Relaxed surfaces of Ta5N6 (P63/mcm)

Miller indices refer to the conventional cell with roughly a = 5.2 Å, c = 10.4 Å. A slab's termination, or an adsorbate's site, needn't be the most stable one. Unless it was free, the lattice is the bulk crystal's, which may come from another functional.

A (10-12) slab with Cl added as an adsorbate (ClN72Ta60), relaxed in RPBE with the first 68 atoms held:
133
Lattice="10.4773 0 0 0 13.875 0 0 0 24.5315" pbc="T T F"
N 4.206 6.009 6.253
N 9.445 6.009 6.253
N 3.652 12.946 6.253
N 8.89 12.946 6.253
N 4.498 2.099 6.667
N 9.737 2.099 6.667
Ta 3.52 4.062 6.675
Ta 8.759 4.062 6.675
N 3.36 9.036 6.667
N 8.598 9.036 6.667
Ta 4.338 11 6.675
Ta 9.576 11 6.675
Ta 5.077 0.169 7.092
Ta 10.316 0.169 7.092
Ta 2.781 7.106 7.092
Ta 8.02 7.106 7.092
N 1.779 5.005 7.157
N 7.017 5.005 7.157
N 0.841 11.943 7.157
N 6.079 11.943 7.157
Ta 0.934 3.029 7.701
Ta 6.172 3.029 7.701
Ta 1.686 9.966 7.701
Ta 6.924 9.966 7.701
N 1.746 0.963 7.841
N 6.985 0.963 7.841
N 0.873 7.901 7.841
N 6.112 7.901 7.841
Ta 0.143 5.875 7.968
Ta 5.382 5.875 7.968
Ta 2.476 12.813 7.968
Ta 7.715 12.813 7.968
N 4.349 4.052 8.517
N 9.588 4.052 8.517
N 3.509 10.99 8.517
N 8.748 10.99 8.517
Ta 3.465 2.052 8.724
Ta 8.703 2.052 8.724
Ta 4.393 8.99 8.724
Ta 9.632 8.99 8.724
N 4.316 0.047 8.92
N 9.555 0.047 8.92
N 3.542 6.985 8.92
N 8.781 6.985 8.92
N 1.731 2.976 9.668
N 6.97 2.976 9.668
N 0.888 9.914 9.668
N 6.127 9.914 9.668
Ta 0.871 0.974 9.909
Ta 6.109 0.974 9.909
Ta 1.749 7.912 9.909
Ta 6.987 7.912 9.909
N 0.812 5.959 10.108
N 6.05 5.959 10.108
N 1.808 12.896 10.108
N 7.046 12.896 10.108
Ta 0.012 4.025 10.385
Ta 5.251 4.025 10.385
Ta 2.607 10.963 10.385
Ta 7.846 10.963 10.385
N 4.347 2.053 10.731
N 9.585 2.053 10.731
N 3.511 8.991 10.731
N 8.75 8.991 10.731
Ta 3.549 0.022 11.016
Ta 8.787 0.022 11.016
Ta 4.309 6.96 11.016
Ta 9.548 6.96 11.016
N 3.514 4.929 11.308
N 8.746 4.929 11.298
N 4.347 11.868 11.302
N 9.586 11.868 11.298
Ta 2.605 2.969 11.634
Ta 7.846 2.963 11.646
Ta 0.014 9.901 11.646
Ta 5.249 9.896 11.646
N 1.815 1.032 11.923
N 7.049 1.025 11.924
N 0.81 7.961 11.92
N 6.049 7.958 11.925
Ta 1.749 6.004 12.125
Ta 6.982 6.005 12.125
Ta 0.873 12.95 12.122
Ta 6.112 12.947 12.121
N 0.888 4.002 12.37
N 6.119 4.001 12.367
N 1.733 10.947 12.362
N 6.969 10.944 12.363
N 4.319 0.001 13.106
N 9.555 0 13.11
N 3.541 6.929 13.112
N 8.78 6.934 13.111
Ta 4.383 4.912 13.332
Ta 9.632 4.926 13.306
Ta 3.464 11.873 13.307
Ta 8.705 11.869 13.305
N 3.474 2.934 13.54
N 8.746 2.922 13.518
N 4.349 9.873 13.514
N 9.584 9.871 13.512
Ta 2.466 1.141 14.08
Ta 7.686 1.104 14.065
Ta 0.135 8.049 14.056
Ta 5.383 8.052 14.062
N 0.863 6.025 14.183
N 6.107 6.015 14.191
N 1.747 12.966 14.186
N 6.99 12.955 14.193
Ta 6.925 3.95 14.325
Ta 0.933 10.892 14.326
Ta 6.169 10.9 14.331
Ta 1.669 3.967 14.355
N 0.826 1.987 14.885
N 6.063 1.974 14.873
Ta 2.765 6.85 14.93
Ta 8.012 6.822 14.935
N 1.779 8.92 14.869
N 7.017 8.92 14.876
Ta 5.08 13.769 14.923
Ta 10.317 13.76 14.93
N 3.325 4.899 15.309
Ta 9.564 2.929 15.365
N 8.581 4.885 15.36
Ta 3.523 9.864 15.356
Ta 8.759 9.862 15.356
N 4.496 11.834 15.361
N 9.739 11.828 15.357
Ta 4.379 2.969 15.534
N 3.627 0.983 15.72
N 8.879 0.98 15.761
N 4.21 7.909 15.772
N 9.444 7.913 15.772
Cl 4.87 3.452 17.796

A (10-12) slab with Cl added as an adsorbate (ClN72Ta60), relaxed in RPBE with the first 68 atoms held:
133
Lattice="10.4773 0 0 0 13.875 0 0 0 24.5315" pbc="T T F"
N 4.206 6.009 6.253
N 9.445 6.009 6.253
N 3.652 12.946 6.253
N 8.89 12.946 6.253
N 4.498 2.099 6.667
N 9.737 2.099 6.667
Ta 3.52 4.062 6.675
Ta 8.759 4.062 6.675
N 3.36 9.036 6.667
N 8.598 9.036 6.667
Ta 4.338 11 6.675
Ta 9.576 11 6.675
Ta 5.077 0.169 7.092
Ta 10.316 0.169 7.092
Ta 2.781 7.106 7.092
Ta 8.02 7.106 7.092
N 1.779 5.005 7.157
N 7.017 5.005 7.157
N 0.841 11.943 7.157
N 6.079 11.943 7.157
Ta 0.934 3.029 7.701
Ta 6.172 3.029 7.701
Ta 1.686 9.966 7.701
Ta 6.924 9.966 7.701
N 1.746 0.963 7.841
N 6.985 0.963 7.841
N 0.873 7.901 7.841
N 6.112 7.901 7.841
Ta 0.143 5.875 7.968
Ta 5.382 5.875 7.968
Ta 2.476 12.813 7.968
Ta 7.715 12.813 7.968
N 4.349 4.052 8.517
N 9.588 4.052 8.517
N 3.509 10.99 8.517
N 8.748 10.99 8.517
Ta 3.465 2.052 8.724
Ta 8.703 2.052 8.724
Ta 4.393 8.99 8.724
Ta 9.632 8.99 8.724
N 4.316 0.047 8.92
N 9.555 0.047 8.92
N 3.542 6.985 8.92
N 8.781 6.985 8.92
N 1.731 2.976 9.668
N 6.97 2.976 9.668
N 0.888 9.914 9.668
N 6.127 9.914 9.668
Ta 0.871 0.974 9.909
Ta 6.109 0.974 9.909
Ta 1.749 7.912 9.909
Ta 6.987 7.912 9.909
N 0.812 5.959 10.108
N 6.05 5.959 10.108
N 1.808 12.896 10.108
N 7.046 12.896 10.108
Ta 0.012 4.025 10.385
Ta 5.251 4.025 10.385
Ta 2.607 10.963 10.385
Ta 7.846 10.963 10.385
N 4.347 2.053 10.731
N 9.585 2.053 10.731
N 3.511 8.991 10.731
N 8.75 8.991 10.731
Ta 3.549 0.022 11.016
Ta 8.787 0.022 11.016
Ta 4.309 6.96 11.016
Ta 9.548 6.96 11.016
N 3.52 4.925 11.307
N 8.747 4.93 11.306
N 4.345 11.865 11.298
N 9.584 11.869 11.301
Ta 2.606 2.971 11.647
Ta 7.843 2.965 11.64
Ta 0.012 9.9 11.645
Ta 5.251 9.895 11.647
N 1.808 1.03 11.92
N 7.052 1.025 11.92
N 0.812 7.962 11.92
N 6.049 7.958 11.928
Ta 1.75 6.005 12.124
Ta 6.986 6.002 12.13
Ta 0.869 12.949 12.123
Ta 6.108 12.948 12.116
N 0.883 4.006 12.365
N 6.135 4 12.385
N 1.728 10.947 12.361
N 6.966 10.948 12.363
N 4.304 -0.001 13.094
N 9.549 0.002 13.114
N 3.546 6.933 13.11
N 8.784 6.944 13.109
Ta 4.4 4.925 13.322
Ta 9.636 4.938 13.312
Ta 3.459 11.87 13.304
Ta 8.699 11.875 13.306
N 3.498 2.92 13.532
N 8.718 2.954 13.517
N 4.344 9.876 13.514
N 9.582 9.875 13.512
Ta 2.433 1.116 14.056
Ta 7.69 1.116 14.069
Ta 0.136 8.055 14.055
Ta 5.384 8.067 14.07
N 0.871 6.023 14.182
N 6.122 6.027 14.194
N 1.739 12.959 14.189
N 6.974 12.965 14.186
Ta 1.685 3.953 14.346
Ta 0.929 10.896 14.329
Ta 6.161 10.908 14.331
Ta 6.924 3.979 14.397
N 6.01 1.929 14.748
N 0.809 1.984 14.872
Ta 2.771 6.838 14.928
Ta 8.027 6.819 14.936
N 1.779 8.92 14.866
N 7.01 8.935 14.885
Ta 5.071 13.778 14.905
Ta 10.301 13.766 14.942
N 3.329 4.889 15.333
N 8.667 4.927 15.338
Ta 4.355 2.941 15.423
Ta 9.55 2.934 15.368
Ta 3.518 9.865 15.355
Ta 8.757 9.871 15.355
N 4.485 11.837 15.364
N 9.733 11.831 15.363
N 3.619 1.014 15.74
N 8.867 0.975 15.775
N 4.205 7.91 15.775
N 9.443 7.932 15.776
Cl 6.022 3.957 16.988

A (11-20) slab with Cl added as an adsorbate (ClN48Ta40), relaxed in RPBE with the first 44 atoms held:
89
Lattice="9.0736 0 0 0 10.4969 0 0 0 26.2975" pbc="T T F"
Ta 1.491 7.873 6.422
Ta 7.582 7.873 6.422
Ta 4.537 7.873 6.526
N 0 6.463 7.051
N 2.958 6.53 7.097
N 6.116 6.53 7.097
N 2.958 9.215 7.097
N 6.116 9.215 7.097
N 0 9.283 7.051
Ta 1.547 5.325 8.127
Ta 7.527 5.325 8.127
Ta 1.547 10.42 8.127
Ta 7.527 10.42 8.127
N 0 1.279 8.657
N 0 3.97 8.657
N 2.966 1.273 8.823
N 6.108 1.273 8.823
N 2.966 3.975 8.823
N 6.108 3.975 8.823
Ta 0 7.873 8.932
Ta 3.086 7.873 8.909
Ta 5.988 7.873 8.909
Ta 4.537 2.624 9.499
Ta 1.45 2.624 9.61
Ta 7.624 2.624 9.61
N 1.524 6.545 9.747
N 7.55 6.545 9.747
N 1.524 9.201 9.747
N 7.55 9.201 9.747
N 4.537 6.532 9.852
N 4.537 9.213 9.852
Ta 3.03 0.041 10.583
Ta 6.044 0.041 10.583
Ta 3.03 5.207 10.583
Ta 6.044 5.207 10.583
N 4.537 1.318 11.347
N 4.537 3.93 11.347
N 1.547 1.292 11.424
N 7.527 1.292 11.424
N 1.547 3.956 11.424
N 7.527 3.956 11.424
Ta 1.472 7.873 11.515
Ta 7.601 7.873 11.515
Ta 4.537 7.873 11.624
Ta 0 2.624 12.178
Ta 3.066 2.624 12.289
Ta 6.008 2.624 12.289
N 2.99 6.541 12.373
N 6.083 6.541 12.373
N 0 6.569 12.448
N 0 9.177 12.447
N 2.991 9.204 12.372
N 6.083 9.204 12.372
Ta 1.498 5.288 13.201
Ta 7.576 5.288 13.201
Ta 1.498 10.458 13.199
Ta 7.576 10.458 13.199
N 0 1.278 13.954
N 0 3.971 13.955
N 3.019 1.293 14.053
N 6.055 1.293 14.053
N 3.019 3.954 14.053
N 6.055 3.954 14.053
Ta 3.088 7.873 14.186
Ta 5.986 7.873 14.186
Ta 0 7.873 14.302
Ta 1.454 2.624 14.882
Ta 4.537 2.625 14.884
Ta 7.619 2.624 14.882
N 1.568 6.521 14.987
N 7.506 6.521 14.987
N 1.569 9.226 14.986
N 7.505 9.226 14.986
N 4.537 6.525 15.137
N 4.537 9.221 15.137
Ta 2.976 0.073 15.662
Ta 6.097 0.073 15.662
Ta 2.976 5.177 15.661
Ta 6.098 5.177 15.661
N 4.537 1.233 16.674
N 1.592 1.289 16.689
N 7.482 1.289 16.689
N 1.592 3.959 16.689
N 4.537 4.016 16.673
N 7.482 3.959 16.689
Ta 0 2.622 17.268
Ta 3.021 2.625 17.425
Ta 6.053 2.625 17.425
Cl 4.537 2.624 19.494

A (11-20) slab with Cl added as an adsorbate (ClN48Ta40), relaxed in RPBE with the first 44 atoms held:
89
Lattice="9.0736 0 0 0 10.4969 0 0 0 26.2975" pbc="T T F"
Ta 1.491 7.873 6.422
Ta 7.582 7.873 6.422
Ta 4.537 7.873 6.526
N 0 6.463 7.051
N 2.958 6.53 7.097
N 6.116 6.53 7.097
N 2.958 9.215 7.097
N 6.116 9.215 7.097
N 0 9.283 7.051
Ta 1.547 5.325 8.127
Ta 7.527 5.325 8.127
Ta 1.547 10.42 8.127
Ta 7.527 10.42 8.127
N 0 1.279 8.657
N 0 3.97 8.657
N 2.966 1.273 8.823
N 6.108 1.273 8.823
N 2.966 3.975 8.823
N 6.108 3.975 8.823
Ta 0 7.873 8.932
Ta 3.086 7.873 8.909
Ta 5.988 7.873 8.909
Ta 4.537 2.624 9.499
Ta 1.45 2.624 9.61
Ta 7.624 2.624 9.61
N 1.524 6.545 9.747
N 7.55 6.545 9.747
N 1.524 9.201 9.747
N 7.55 9.201 9.747
N 4.537 6.532 9.852
N 4.537 9.213 9.852
Ta 3.03 0.041 10.583
Ta 6.044 0.041 10.583
Ta 3.03 5.207 10.583
Ta 6.044 5.207 10.583
N 4.537 1.318 11.347
N 4.537 3.93 11.347
N 1.547 1.292 11.424
N 7.527 1.292 11.424
N 1.547 3.956 11.424
N 7.527 3.956 11.424
Ta 1.472 7.873 11.515
Ta 7.601 7.873 11.515
Ta 4.537 7.873 11.624
Ta 0 2.624 12.183
Ta 3.063 2.624 12.282
Ta 6.006 2.624 12.285
N 2.993 6.541 12.375
N 6.085 6.543 12.375
N 9.068 6.568 12.444
N 2.993 9.204 12.375
N 6.085 9.202 12.374
N 9.068 9.178 12.443
Ta 1.49 5.301 13.194
Ta 7.563 5.278 13.214
Ta 1.49 10.444 13.193
Ta 7.564 10.468 13.214
N 0.006 1.283 13.955
N 6.047 1.288 14.044
N 0.006 3.965 13.955
N 6.047 3.96 14.044
N 2.989 1.287 14.056
N 2.989 3.96 14.056
Ta 3.09 7.872 14.19
Ta 5.985 7.873 14.192
Ta 9.072 7.873 14.298
Ta 1.451 2.624 14.907
Ta 4.541 2.624 14.85
Ta 7.606 2.624 14.88
N 1.582 6.515 14.968
N 7.507 6.524 14.978
N 1.582 9.231 14.967
N 7.507 9.221 14.977
N 4.539 6.524 15.152
N 4.539 9.222 15.151
Ta 2.977 0.102 15.686
Ta 6.09 0.069 15.66
Ta 2.976 5.146 15.687
Ta 6.09 5.179 15.66
N 4.523 1.237 16.723
N 1.563 1.274 16.657
N 7.496 1.296 16.687
N 1.564 3.974 16.657
N 4.523 4.011 16.723
N 7.495 3.953 16.687
Ta 0.017 2.625 17.326
Ta 3.055 2.623 17.442
Ta 6.032 2.624 17.368
Cl 1.491 2.624 19.465
